Relaxed structures: Fddd TiSi2(001) on Pnma Sb2Se3(100)

5 cells of TiSi2(001) on 2 of Sb2Se3(100), with [010] along [010]; the film is strained by −2.6% and −3.0% in the plane and +1.4% along its normal. The learned potential PET-MAD placed the film on the substrate, for up to three pairs of terminations. DFT then relaxed up to 6 Å on each side of the interface, with the rest of the substrate held and the rest of the film rigid, and the same atoms of each slab alone.

The strained slab of Fddd TiSi2(001) alone (60 Si and 30 Ti atoms), relaxed in r2SCAN+rVV10:
90
Lattice="-7.983 0 0 -3.9915 -11.6356 0 0 0 24" pbc="T T F"
Ti -11.13 -11.457 6.56
Si -5.837 -11.467 6.61
Si -8.438 -11.449 6.61
Si -9.828 -9.139 6.612
Ti -7.138 -9.13 6.56
Si -4.448 -9.122 6.612
Si -8.439 -6.792 6.61
Si -5.838 -6.811 6.611
Ti -3.147 -6.804 6.56
Ti -7.138 -4.474 6.56
Si -4.446 -4.47 6.612
Si -1.845 -4.487 6.611
Si -5.838 -2.154 6.612
Ti -3.147 -2.15 6.56
Si -8.44 -2.139 6.611
Ti -9.133 -10.294 8.775
Si -6.432 -10.293 8.757
Si -3.853 -10.295 8.758
Si -10.423 -7.966 8.758
Si -7.844 -7.967 8.757
Ti -5.142 -7.967 8.775
Ti -9.133 -5.64 8.776
Si -6.432 -5.639 8.757
Si -3.852 -5.641 8.758
Si -7.844 -3.313 8.757
Ti -5.142 -3.313 8.774
Si -2.44 -3.312 8.757
Si -6.432 -0.984 8.758
Si -3.852 -0.986 8.757
Ti -1.151 -0.986 8.775
Si -9.837 -11.458 10.923
Ti -7.137 -11.458 10.914
Si -4.437 -11.457 10.923
Si -8.428 -9.13 10.922
Si -5.846 -9.131 10.923
Ti -3.146 -9.131 10.914
Si -9.837 -6.804 10.924
Ti -7.137 -6.803 10.914
Si -4.437 -6.803 10.923
Si -8.428 -4.476 10.923
Si -5.846 -4.476 10.923
Ti -3.146 -4.476 10.914
Ti -7.138 -2.149 10.914
Si -4.437 -2.149 10.922
Si -1.855 -2.15 10.923
Si -10.42 -10.299 13.061
Si -7.845 -10.289 13.061
Ti -5.14 -10.295 13.067
Ti -9.132 -7.968 13.067
Si -6.429 -7.971 13.061
Si -3.853 -7.962 13.061
Si -7.845 -5.635 13.061
Ti -5.14 -5.641 13.067
Si -2.437 -5.644 13.061
Si -6.429 -3.317 13.061
Si -3.853 -3.308 13.061
Ti -1.149 -3.313 13.067
Si -7.845 -0.981 13.061
Ti -5.14 -0.986 13.067
Si -2.437 -0.99 13.061
Ti -11.132 -11.454 15.199
Si -5.843 -11.47 15.208
Si -8.438 -11.438 15.205
Si -9.834 -9.143 15.208
Ti -7.141 -9.127 15.199
Si -4.447 -9.111 15.205
Si -8.438 -6.784 15.205
Si -5.843 -6.816 15.208
Ti -3.149 -6.8 15.199
Ti -7.141 -4.473 15.199
Si -4.447 -4.457 15.205
Si -1.851 -4.489 15.208
Si -5.843 -2.162 15.208
Si -8.438 -2.13 15.205
Ti -3.149 -2.146 15.199
Si -6.433 -10.34 17.315
Si -3.851 -10.246 17.319
Si -10.424 -8.013 17.315
Si -7.843 -7.918 17.319
Si -6.433 -5.686 17.315
Si -3.851 -5.591 17.319
Si -2.442 -3.359 17.315
Si -7.843 -3.264 17.319
Si -6.433 -1.032 17.315
Si -3.851 -0.937 17.319
Ti -9.133 -10.294 17.404
Ti -5.142 -7.966 17.404
Ti -9.133 -5.639 17.404
Ti -5.142 -3.312 17.404
Ti -1.15 -0.985 17.404
